Relaxed crystal structures

La3Ag3Al2 (P4/mmm), relaxed in r2SCAN:
{"group": "P4/mmm", "cell": {"a": 3.583, "c": 15.529}, "sites": [["La", "1a", 0, 0, 0], ["La", "2g", 0, 0, 0.2722], ["Ag", "1b", 0, 0, 0.5], ["Ag", "2h", 0.5, 0.5, 0.4101], ["Al", "2h", 0.5, 0.5, 0.1391]]}

La3Ag3Al2 (Cmcm), relaxed in r2SCAN:
{"group": "Cmcm", "cell": {"a": 4.694, "b": 11.221, "c": 15.448}, "sites": [["La", "8f", 0, 0.4042, 0.1032], ["La", "4c", 0, 0.1004, 0.25], ["Al", "8f", 0, 0.7002, 0.0983], ["Ag", "8f", 0, 0.118, 0.0403], ["Ag", "4c", 0, 0.8107, 0.25]]}

La3Ag3Al2 (Cmcm), relaxed in r2SCAN:
{"group": "Cmcm", "cell": {"a": 4.683, "b": 10.782, "c": 16.187}, "sites": [["La", "8f", 0, 0.3953, 0.1055], ["La", "4c", 0, 0.1174, 0.25], ["Ag", "8f", 0, 0.6948, 0.0934], ["Al", "8f", 0, 0.1058, 0.0399], ["Ag", "4c", 0, 0.8251, 0.25]]}

La3Ag3Al2 (P21/m), relaxed in r2SCAN:
{"group": "P2_1/m", "cell": {"a": 7.554, "b": 4.748, "c": 22.562, "beta": 95.21}, "sites": [["La", "2e", 0.0273, 0.25, 0.1016], ["La", "2e", 0.5201, 0.25, 0.0759], ["La", "2e", 0.0697, 0.75, 0.2568], ["La", "2e", 0.5769, 0.75, 0.2851], ["La", "2e", 0.1197, 0.25, 0.4528], ["La", "2e", 0.6103, 0.25, 0.4372], ["Ag", "2e", 0.2141, 0.75, 0.0341], ["Ag", "2e", 0.8039, 0.75, 0.034], ["Al", "2e", 0.3561, 0.75, 0.1515], ["Al", "2e", 0.7258, 0.75, 0.1512], ["Ag", "2e", 0.3444, 0.25, 0.2097], ["Ag", "2e", 0.7685, 0.25, 0.2092], ["Al", "2e", 0.2794, 0.25, 0.3276], ["Al", "2e", 0.8951, 0.25, 0.3271], ["Ag", "2e", 0.3258, 0.75, 0.3935], ["Ag", "2e", 0.8798, 0.75, 0.391]]}

La3Ag3Al2 (Pm), relaxed in r2SCAN:
{"group": "Pm", "cell": {"a": 7.588, "b": 4.748, "c": 22.555, "beta": 94.98}, "sites": [["La", "1a", 0.027, 0, 0.102], ["La", "1a", 0.5193, 0, 0.0744], ["La", "1b", 0.0668, 0.5, 0.2554], ["La", "1b", 0.5725, 0.5, 0.2816], ["La", "1a", 0.1145, 0, 0.4495], ["La", "1a", 0.6089, 0, 0.4358], ["La", "1b", 0.9738, 0.5, 0.8944], ["La", "1b", 0.4812, 0.5, 0.9233], ["La", "1a", 0.9315, 0, 0.7346], ["La", "1a", 0.4273, 0, 0.7169], ["La", "1b", 0.8837, 0.5, 0.5515], ["La", "1b", 0.3894, 0.5, 0.5585], ["Ag", "1b", 0.2184, 0.5, 0.0291], ["Ag", "1b", 0.7973, 0.5, 0.029], ["Al", "1b", 0.3531, 0.5, 0.1481], ["Al", "1b", 0.7245, 0.5, 0.148], ["Ag", "1a", 0.3413, 0, 0.2079], ["Ag", "1a", 0.7665, 0, 0.2076], ["Al", "1a", 0.2765, 0, 0.3255], ["Al", "1a", 0.89, 0, 0.3251], ["Ag", "1b", 0.3241, 0.5, 0.3907], ["Ag", "1b", 0.8735, 0.5, 0.3896], ["Al", "1a", 0.8072, 0, 0.9688], ["Al", "1a", 0.178, 0, 0.9689], ["Ag", "1a", 0.6774, 0, 0.8493], ["Ag", "1a", 0.2458, 0, 0.8495], ["Al", "1b", 0.6335, 0.5, 0.7919], ["Al", "1b", 0.2606, 0.5, 0.7923], ["Ag", "1b", 0.6874, 0.5, 0.6732], ["Ag", "1b", 0.1438, 0.5, 0.6741], ["Ag", "1a", 0.6629, 0, 0.5995], ["Ag", "1a", 0.1317, 0, 0.6027]]}

La3Ag3Al2 (P21/m), relaxed in r2SCAN:
{"group": "P2_1/m", "cell": {"a": 7.666, "b": 4.724, "c": 22.506, "beta": 94.95}, "sites": [["La", "2e", 0.027, 0.25, 0.1059], ["La", "2e", 0.5183, 0.25, 0.0726], ["La", "2e", 0.0676, 0.75, 0.2641], ["La", "2e", 0.5714, 0.75, 0.281], ["La", "2e", 0.1133, 0.25, 0.4449], ["La", "2e", 0.6094, 0.25, 0.4407], ["Al", "2e", 0.1953, 0.75, 0.0311], ["Al", "2e", 0.8207, 0.75, 0.031], ["Ag", "2e", 0.3253, 0.75, 0.1491], ["Ag", "2e", 0.7514, 0.75, 0.1491], ["Al", "2e", 0.3674, 0.25, 0.2058], ["Al", "2e", 0.7375, 0.25, 0.2056], ["Ag", "2e", 0.312, 0.25, 0.3242], ["Ag", "2e", 0.8527, 0.25, 0.324], ["Ag", "2e", 0.3382, 0.75, 0.3979], ["Ag", "2e", 0.8628, 0.75, 0.397]]}

La3Ag3Al2 (Pmmm), relaxed in r2SCAN:
{"group": "Pmmm", "cell": {"a": 3.826, "b": 4.641, "c": 11.4}, "sites": [["La", "1a", 0, 0, 0], ["La", "2r", 0, 0.5, 0.3484], ["Al", "2t", 0.5, 0.5, 0.1177], ["Ag", "2s", 0.5, 0, 0.2391], ["Ag", "1d", 0.5, 0, 0.5]]}

La3Ag3Al2 (Pmm2), relaxed in r2SCAN:
{"group": "Pmm2", "cell": {"a": 7.632, "b": 4.757, "c": 44.565}, "sites": [["La", "1b", 0, 0.5, 0.9982], ["La", "1d", 0.5, 0.5, 0.001], ["La", "1a", 0, 0, 0.0894], ["La", "1c", 0.5, 0, 0.0806], ["La", "1b", 0, 0.5, 0.1698], ["La", "1d", 0.5, 0.5, 0.1845], ["La", "1a", 0, 0, 0.2735], ["La", "1c", 0.5, 0, 0.2603], ["La", "1b", 0, 0.5, 0.3503], ["La", "1d", 0.5, 0.5, 0.3633], ["La", "1a", 0, 0, 0.4533], ["La", "1c", 0.5, 0, 0.4402], ["La", "1b", 0, 0.5, 0.53], ["La", "1d", 0.5, 0.5, 0.5432], ["La", "1a", 0, 0, 0.6336], ["La", "1c", 0.5, 0, 0.6198], ["La", "1b", 0, 0.5, 0.7105], ["La", "1d", 0.5, 0.5, 0.724], ["La", "1a", 0, 0, 0.8089], ["La", "1c", 0.5, 0, 0.8006], ["La", "2f", 0.2535, 0.5, 0.8608], ["La", "2e", 0.2547, 0, 0.9428], ["Ag", "2e", 0.2357, 0, 0.0223], ["Ag", "2f", 0.2283, 0.5, 0.059], ["Ag", "2e", 0.2845, 0, 0.1471], ["Ag", "2f", 0.2112, 0.5, 0.2375], ["Ag", "2e", 0.2869, 0, 0.3273], ["Ag", "2f", 0.2134, 0.5, 0.4173], ["Ag", "2e", 0.2865, 0, 0.5072], ["Ag", "2f", 0.2126, 0.5, 0.5971], ["Ag", "2e", 0.2873, 0, 0.6869], ["Ag", "2f", 0.2238, 0.5, 0.7786], ["Ag", "1a", 0, 0, 0.8842], ["Ag", "1c", 0.5, 0, 0.8813], ["Ag", "1b", 0, 0.5, 0.9209], ["Ag", "1d", 0.5, 0.5, 0.9209], ["Al", "2f", 0.3143, 0.5, 0.1184], ["Al", "2e", 0.1851, 0, 0.207], ["Al", "2f", 0.3141, 0.5, 0.297], ["Al", "2e", 0.1857, 0, 0.387], ["Al", "2f", 0.3143, 0.5, 0.4769], ["Al", "2e", 0.1851, 0, 0.567], ["Al", "2f", 0.3152, 0.5, 0.6569], ["Al", "2e", 0.1911, 0, 0.7459]]}

La3Ag3Al2 (P-62m), relaxed in r2SCAN:
{"group": "P-62m", "cell": {"a": 7.036, "c": 4.761}, "sites": [["La", "3f", 0.3669, 0, 0], ["Ag", "3g", 0.7603, 0, 0.5], ["Al", "2d", "1/3", "2/3", 0.5]]}

La3Ag3Al2 (Cm), relaxed in r2SCAN:
{"group": "Cm", "cell": {"a": 9.269, "b": 7.465, "c": 22.942, "beta": 90.9}, "sites": [["La", "2a", 0, 0, 0], ["La", "2a", 0.0041, 0, 0.8534], ["La", "2a", 0.0636, 0, 0.3707], ["La", "2a", 0.2452, 0, 0.6796], ["La", "2a", 0.2536, 0, 0.5328], ["La", "2a", 0.3124, 0, 0.1849], ["La", "2a", 0.5059, 0, 0.3564], ["La", "2a", 0.5575, 0, 0.0082], ["La", "2a", 0.5638, 0, 0.8614], ["La", "2a", 0.7572, 0, 0.1766], ["La", "2a", 0.805, 0, 0.6874], ["La", "2a", 0.813, 0, 0.5455], ["Ag", "4b", 0.032, 0.2087, 0.1259], ["Ag", "4b", 0.0292, 0.2967, 0.7355], ["Ag", "4b", 0.0316, 0.2926, 0.4828], ["Ag", "4b", 0.2818, 0.2049, 0.0563], ["Ag", "4b", 0.2798, 0.2036, 0.8059], ["Ag", "4b", 0.2837, 0.2872, 0.3021], ["Al", "4b", 0.0359, 0.1879, 0.245], ["Al", "4b", 0.0288, 0.3118, 0.6097], ["Al", "4b", 0.2814, 0.1891, 0.931], ["Al", "4b", 0.2843, 0.3118, 0.422]]}

La3Ag3Al2 (Pmm2), relaxed in r2SCAN:
{"group": "Pmm2", "cell": {"a": 3.744, "b": 4.679, "c": 11.457}, "sites": [["La", "1a", 0, 0, 0], ["La", "1b", 0, 0.5, 0.3562], ["La", "1b", 0, 0.5, 0.6403], ["Ag", "1d", 0.5, 0.5, 0.1106], ["Ag", "1c", 0.5, 0, 0.2489], ["Al", "1c", 0.5, 0, 0.5005], ["Ag", "1c", 0.5, 0, 0.7558], ["Al", "1d", 0.5, 0.5, 0.8737]]}
